Relaxed surfaces of BiSiSe2 (R-3m)

Miller indices refer to the conventional cell with roughly a = 3.5 Å, c = 26.4 Å. A slab's termination, or an adsorbate's site, needn't be the most stable one. Unless it was free, the lattice is the bulk crystal's, which may come from another functional.

A (1 0 -1 10) slab (14 Bi, 28 Se and 14 Si atoms), relaxed in r2SCAN+rVV10 with the first 28 atoms held:
56
Lattice="7.1775 0 0 0 13.5563 0 0 0 28.4918" pbc="T T F"
Bi 1.794 6.431 11.239
Bi 5.383 6.431 11.239
Si 0 13.209 11.239
Si 3.589 13.209 11.239
Se 0 2.158 11.483
Se 3.589 2.158 11.483
Se 1.794 13.079 13
Se 5.383 13.079 13
Si 1.794 2.028 13.244
Si 5.383 2.028 13.244
Bi 0 8.806 13.244
Bi 3.589 8.806 13.244
Se 1.794 4.533 13.488
Se 5.383 4.533 13.488
Se 0 1.898 15.004
Se 3.589 1.898 15.004
Si 0 4.403 15.248
Si 3.589 4.403 15.248
Bi 1.794 11.181 15.248
Bi 5.383 11.181 15.248
Se 0 6.908 15.492
Se 3.589 6.908 15.492
Se 1.794 4.273 17.009
Se 5.383 4.273 17.009
Bi 0 0 17.253
Bi 3.589 0 17.253
Si 1.794 6.778 17.253
Si 5.383 6.778 17.253
Si 0.012 8.284 7.598
Se 0.005 10.818 7.623
Se 3.595 11.042 7.66
Bi 1.459 5.035 8.343
Bi 7.163 2.511 8.444
Bi 5.617 4.993 8.37
Se 1.891 8.34 9.116
Se 5.304 8.332 9.109
Si 5.335 10.748 9.245
Si 1.852 10.754 9.243
Se 1.774 13.238 9.563
Se 5.406 13.235 9.563
Se 0.001 10.721 11.069
Se 3.591 10.716 11.09
Se 1.794 9.267 17.423
Se 5.381 9.271 17.402
Se 0.021 6.749 18.929
Se 3.566 6.752 18.928
Si 3.638 9.238 19.247
Si 7.121 9.234 19.249
Se 7.084 11.648 19.378
Se 3.671 11.654 19.381
Bi 1.809 3.92 20.049
Bi 0.323 1.403 20.144
Bi 3.342 1.431 20.127
Se 5.378 8.945 20.832
Se 1.791 9.169 20.869
Si 1.786 11.704 20.893

A (1 0 -1 10) slab (7 Bi, 14 Se and 7 Si atoms), relaxed in r2SCAN+rVV10 with the first 17 atoms held:
28
Lattice="3.5887 0 0 0 13.5563 0 0 0 32.2569" pbc="T T F"
Se 1.794 0.477 11.483
Se 0 11.398 13
Si 0 0.347 13.244
Bi 1.794 7.125 13.244
Se 0 2.852 13.488
Se 1.794 0.217 15.004
Si 1.794 2.722 15.248
Bi 0 9.5 15.248
Se 1.794 5.228 15.492
Se 0 2.592 17.009
Si 0 5.097 17.253
Bi 1.794 11.875 17.253
Se 0 7.603 17.497
Se 1.794 4.967 19.013
Bi 0 0.694 19.257
Si 1.794 7.472 19.257
Se 1.794 9.978 19.501
Bi 0 0.018 7.375
Bi 1.794 2.151 8.25
Se 0 11.48 9.448
Bi 0 8.396 11.026
Si 1.794 11.643 11.141
Se 0 7.401 20.978
Si 0 9.852 21.228
Se 0 12.357 21.417
Se 1.794 9.72 22.958
Si 1.794 12.063 23.303
Se 0 12.514 24.776

A (0 1 -1 11) slab (14 Bi, 28 Se and 14 Si atoms), relaxed in r2SCAN+rVV10 with the first 22 atoms held:
56
Lattice="3.5887 0 0 0 28.7272 0 0 0 27.7032" pbc="T T F"
Se 0 13.689 11.456
Se 1.794 28.052 11.456
Si 0 1.017 11.96
Si 1.794 15.381 11.96
Se 1.794 2.709 12.463
Se 0 17.073 12.463
Bi 0 6.966 12.906
Bi 1.794 21.33 12.906
Se 1.794 11.223 13.348
Se 0 25.587 13.348
Si 0 12.915 13.852
Si 1.794 27.279 13.852
Se 0 0.244 14.355
Se 1.794 14.607 14.355
Bi 1.794 4.5 14.798
Bi 0 18.864 14.798
Se 0 8.757 15.24
Se 1.794 23.121 15.24
Si 1.794 10.449 15.743
Si 0 24.813 15.743
Se 0 12.141 16.247
Se 1.794 26.505 16.247
Se 1.794 4.312 7.749
Se 0 18.64 7.779
Si 0 5.984 8.437
Se 1.794 7.684 8.4
Bi 1.794 25.002 8.381
Bi 0 27.406 8.38
Si 1.794 20.274 8.517
Se 0 21.971 8.621
Bi 0 11.204 9.114
Se 0 1.841 9.584
Se 1.794 16.133 9.582
Si 1.794 3.455 10.034
Si 0 17.73 10.042
Se 0 5.17 10.663
Se 1.794 19.422 10.711
Bi 1.794 9.34 10.771
Bi 0 23.627 11.021
Bi 0 2.204 16.682
Bi 1.794 16.491 16.932
Se 1.794 6.408 16.992
Se 0 20.66 17.04
Si 0 8.1 17.661
Si 1.794 22.375 17.669
Se 1.794 9.698 18.121
Se 0 23.989 18.12
Bi 0 14.626 18.589
Se 0 3.86 19.082
Si 1.794 5.556 19.186
Bi 1.794 0.829 19.322
Se 1.794 18.146 19.303
Si 0 19.846 19.266
Bi 0 27.151 19.323
Se 0 7.191 19.925
Se 1.794 21.518 19.954

A (01-18) slab (7 Bi, 14 Se and 7 Si atoms), relaxed in r2SCAN+rVV10 with the first 16 atoms held:
28
Lattice="3.5887 0 0 0 12.0473 0 0 0 30.4809" pbc="T T F"
Se 0 9.907 11.741
Bi 1.794 5.633 11.973
Si 1.794 11.657 11.973
Se 0 1.36 12.204
Se 1.794 7.769 13.997
Bi 0 3.495 14.228
Si 0 9.519 14.228
Se 1.794 11.269 14.46
Se 0 5.63 16.253
Bi 1.794 1.357 16.484
Si 1.794 7.381 16.484
Se 0 9.131 16.715
Se 1.794 3.492 18.508
Si 0 5.242 18.74
Bi 0 11.266 18.74
Se 1.794 6.993 18.971
Se 0 2.262 7.299
Se 0 5.658 7.65
Si 1.794 3.966 7.817
Se 1.794 12.018 9.479
Si 0 1.629 9.679
Bi 0 7.448 9.827
Se 1.794 3.418 10.101
Si 1.794 2.959 20.803
Se 0 1.253 20.881
Se 0 4.709 21.223
Bi 1.794 10.349 21.569
Bi 0 7.952 21.95

A (10-14) slab (12 Bi, 24 Se and 12 Si atoms), relaxed in r2SCAN+rVV10 with the first 24 atoms held:
48
Lattice="7.1775 0 0 0 9.6758 0 0 0 31.3109" pbc="T T F"
Se 0 2.659 11.587
Se 3.589 2.659 11.587
Bi 0 0 12.847
Bi 3.589 0 12.847
Si 0 4.838 12.847
Si 3.589 4.838 12.847
Se 0 7.017 14.107
Se 3.589 7.017 14.107
Se 1.794 3.99 14.395
Se 5.383 3.99 14.395
Bi 1.794 1.331 15.655
Bi 5.383 1.331 15.655
Si 1.794 6.169 15.655
Si 5.383 6.169 15.655
Se 1.794 8.348 16.916
Se 5.383 8.348 16.916
Se 0 5.321 17.204
Se 3.589 5.321 17.204
Bi 0 2.662 18.464
Bi 3.589 2.662 18.464
Si 0 7.5 18.464
Si 3.589 7.5 18.464
Se 0 0.003 19.724
Se 3.589 0.003 19.724
Si 0 1.908 7.4
Bi 3.589 6.998 7.979
Se 0 4.165 8.432
Se 3.589 4.317 8.45
Se 1.876 1.267 8.772
Se 5.301 1.267 8.772
Si 1.789 3.404 9.96
Si 5.388 3.404 9.96
Bi 1.669 8.388 10.098
Bi 5.509 8.388 10.098
Se 1.753 5.607 11.299
Se 5.425 5.607 11.299
Se 1.753 6.731 20.012
Se 5.425 6.731 20.012
Bi 1.669 3.949 21.213
Bi 5.509 3.949 21.213
Si 1.789 8.934 21.351
Si 5.388 8.934 21.351
Se 1.876 1.396 22.539
Se 5.301 1.396 22.539
Se 3.589 8.021 22.861
Se 0 8.173 22.879
Bi 3.589 5.34 23.332
Si 0 0.754 23.911
